Relaxed crystal structures

Ba2ErTaO6 (I4/m), relaxed in r2SCAN+rVV10:
{"group": "I4/m", "cell": {"a": 5.927, "c": 8.409}, "sites": [["Ba", "4d", 0, 0.5, 0.25], ["Er", "2a", 0, 0, 0], ["Ta", "2b", 0, 0, 0.5], ["O", "4e", 0, 0, 0.2629], ["O", "8h", 0.2439, 0.2821, 0]]}

BaSrErTaO6 (Cm), relaxed in r2SCAN+rVV10:
{"group": "Im", "cell": {"a": 5.898, "b": 5.872, "c": 8.263, "beta": 90.29}, "sites": [["Ba", "2a", 0.508, 0, 0.25], ["Sr", "2a", 0.4959, 0, 0.7513], ["Er", "2a", 0.0056, 0, -0.0003], ["Ta", "2a", 0.0065, 0, 0.5008], ["O", "2a", 0.059, 0, 0.2639], ["O", "2a", 0.93, 0, 0.7364], ["O", "4b", 0.2801, 0.2533, 0.9666], ["O", "4b", 0.7513, 0.2695, 0.0361]]}

BaSrErTaO6 (I-4), no spin, relaxed in r2SCAN+rVV10:
{"group": "I-4", "cell": {"a": 5.832, "c": 8.406}, "sites": [["Ba", "2c", 0, 0.5, 0.25], ["Sr", "2d", 0, 0.5, 0.75], ["Er", "2a", 0, 0, 0], ["Ta", "2b", 0, 0, 0.5], ["O", "4e", 0, 0, 0.2625], ["O", "8g", 0.2166, 0.3104, 0.989]]}

BaSrErSbO6 (Cm), relaxed in r2SCAN+rVV10:
{"group": "Im", "cell": {"a": 5.889, "b": 5.862, "c": 8.265, "beta": 90.23}, "sites": [["Ba", "2a", 0.508, 0, 0.25], ["Sr", "2a", 0.4993, 0, 0.7518], ["Er", "2a", 0.0067, 0, 0.0003], ["Sb", "2a", 0.0072, 0, 0.5008], ["O", "2a", 0.053, 0, 0.263], ["O", "2a", 0.9416, 0, 0.7371], ["O", "4b", 0.2776, 0.2547, 0.971], ["O", "4b", 0.7501, 0.2673, 0.0305]]}

Sr2ErNbO6 (P21/c), relaxed in r2SCAN+rVV10:
{"group": "P2_1/n", "cell": {"a": 5.774, "b": 5.837, "c": 8.191, "beta": 90.17}, "sites": [["Sr", "4e", 0.9923, 0.0351, 0.2498], ["Er", "2c", 0, 0.5, 0], ["Nb", "2b", 0.5, 0, 0], ["O", "4e", 0.0785, 0.4784, 0.2636], ["O", "4e", 0.6972, 0.2755, 0.043], ["O", "4e", 0.2255, 0.1995, 0.9599]]}

Sr2ErNbO6 (C2/m), no spin, relaxed in r2SCAN+rVV10:
{"group": "I2/m", "cell": {"a": 5.844, "b": 5.804, "c": 8.164, "beta": 90.59}, "sites": [["Sr", "4i", 0.5115, 0, 0.2486], ["Er", "2a", 0, 0, 0], ["Nb", "2c", 0, 0, 0.5], ["O", "4i", 0.0861, 0, 0.2644], ["O", "8j", 0.2646, 0.2604, 0.9522]]}

BaSr3Er2Nb2O12 (Cm), relaxed in r2SCAN+rVV10:
{"group": "Cm", "cell": {"a": 10.14, "b": 5.838, "c": 10.059, "beta": 108.87}, "sites": [["Ba", "2a", 0.1257, 0, 0.3744], ["Sr", "2a", 0.6335, 0, 0.8785], ["Sr", "2a", 0.8688, 0, 0.6171], ["Sr", "2a", 0.3695, 0, 0.1206], ["Er", "2a", -0.0008, 0, -0.0047], ["Er", "2a", 0.5014, 0, 0.5016], ["Nb", "2a", 0.7496, 0, 0.2466], ["Nb", "2a", 0.251, 0, 0.7517], ["O", "2a", 0.8986, 0, 0.1599], ["O", "2a", 0.4081, 0, 0.6724], ["O", "2a", 0.0881, 0, 0.8232], ["O", "2a", 0.5943, 0, 0.3283], ["O", "4b", 0.1533, 0.2581, 0.1103], ["O", "4b", 0.6581, 0.2545, 0.6164], ["O", "4b", 0.8451, 0.264, 0.8935], ["O", "4b", 0.3536, 0.2663, 0.3881]]}

Ba2Sr4Er3Nb3O18 (C2/m), relaxed in r2SCAN+rVV10:
{"group": "C2/m", "cell": {"a": 10.155, "b": 5.85, "c": 14.314, "beta": 89.24}, "sites": [["Ba", "4i", -0.0023, 0, 0.2498], ["Sr", "4i", 0.339, 0, 0.5837], ["Sr", "4i", 0.6741, 0, 0.9231], ["Er", "2a", 0, 0, 0], ["Er", "4i", 0.332, 0, 0.3335], ["Nb", "2c", 0, 0, 0.5], ["Nb", "4i", 0.6639, 0, 0.1669], ["O", "4i", 0.8413, 0, 0.1062], ["O", "4i", 0.1831, 0, 0.4471], ["O", "4i", 0.5201, 0, 0.7831], ["O", "8j", 0.1144, 0.2585, 0.0753], ["O", "8j", 0.4493, 0.2566, 0.4097], ["O", "8j", 0.7799, 0.2675, 0.7399]]}

Ba2Sr4Er3Nb3O18 (P-3), no spin, relaxed in r2SCAN+rVV10:
{"group": "P-3", "cell": {"a": 5.874, "c": 14.228}, "sites": [["Ba", "2c", 0, 0, 0.2499], ["Sr", "2d", "1/3", "2/3", 0.9196], ["Sr", "2d", "1/3", "2/3", 0.4145], ["Er", "1a", 0, 0, 0], ["Er", "2d", "1/3", "2/3", 0.6655], ["Nb", "1b", 0, 0, 0.5], ["Nb", "2d", "1/3", "2/3", 0.165], ["O", "6g", 0.2445, 0.3551, 0.0845], ["O", "6g", 0.9114, 0.6856, 0.421], ["O", "6g", 0.5528, 0.0184, 0.7541]]}

Ba2ErPaO6 (C2/m), relaxed in r2SCAN+rVV10:
{"group": "I2/m", "cell": {"a": 6.187, "b": 6.129, "c": 8.636, "beta": 89.93}, "sites": [["Ba", "4i", 0.5064, 0, 0.2504], ["Er", "2a", 0, 0, 0], ["Pa", "2c", 0, 0, 0.5], ["O", "4i", 0.0736, 0, 0.2533], ["O", "8j", 0.2528, 0.2529, 0.9599]]}

Ra2ErPaO6 (C2/m), relaxed in r2SCAN+rVV10:
{"group": "I2/m", "cell": {"a": 6.233, "b": 6.206, "c": 8.765, "beta": 89.95}, "sites": [["Ra", "4i", 0.5015, 0, 0.2502], ["Er", "2a", 0, 0, 0], ["Pa", "2c", 0, 0, 0.5], ["O", "4i", 0.0432, 0, 0.253], ["O", "8j", 0.253, 0.253, 0.9775]]}

Ra2Ba4Er3Pa3O18 (C2/m), relaxed in r2SCAN:
{"group": "C2/m", "cell": {"a": 10.695, "b": 6.175, "c": 15.178, "beta": 89.48}, "sites": [["Ra", "4i", 0.9993, 0, 0.251], ["Ba", "4i", 0.3357, 0, 0.584], ["Ba", "4i", 0.6698, 0, 0.9201], ["Er", "2a", 0, 0, 0], ["Er", "4i", 0.3329, 0, 0.3337], ["Pa", "2c", 0, 0, 0.5], ["Pa", "4i", 0.6656, 0, 0.1668], ["O", "4i", 0.8489, 0, 0.103], ["O", "4i", 0.1867, 0, 0.4401], ["O", "4i", 0.5214, 0, 0.7741], ["O", "8j", 0.1074, 0.2525, 0.0729], ["O", "8j", 0.4416, 0.2505, 0.4072], ["O", "8j", 0.773, 0.2562, 0.7386]]}

Ra2Ba4Er3Pa3O18 (C2/m), relaxed in r2SCAN+rVV10:
{"group": "C2/m", "cell": {"a": 10.663, "b": 6.155, "c": 15.143, "beta": 89.42}, "sites": [["Ra", "4i", 0.9992, 0, 0.251], ["Ba", "4i", 0.3356, 0, 0.584], ["Ba", "4i", 0.6697, 0, 0.9201], ["Er", "2a", 0, 0, 0], ["Er", "4i", 0.3329, 0, 0.3337], ["Pa", "2c", 0, 0, 0.5], ["Pa", "4i", 0.6655, 0, 0.1668], ["O", "4i", 0.8494, 0, 0.1033], ["O", "4i", 0.1872, 0, 0.4405], ["O", "4i", 0.5221, 0, 0.7745], ["O", "8j", 0.1077, 0.2525, 0.0725], ["O", "8j", 0.442, 0.2501, 0.407], ["O", "8j", 0.7735, 0.2561, 0.7383]]}
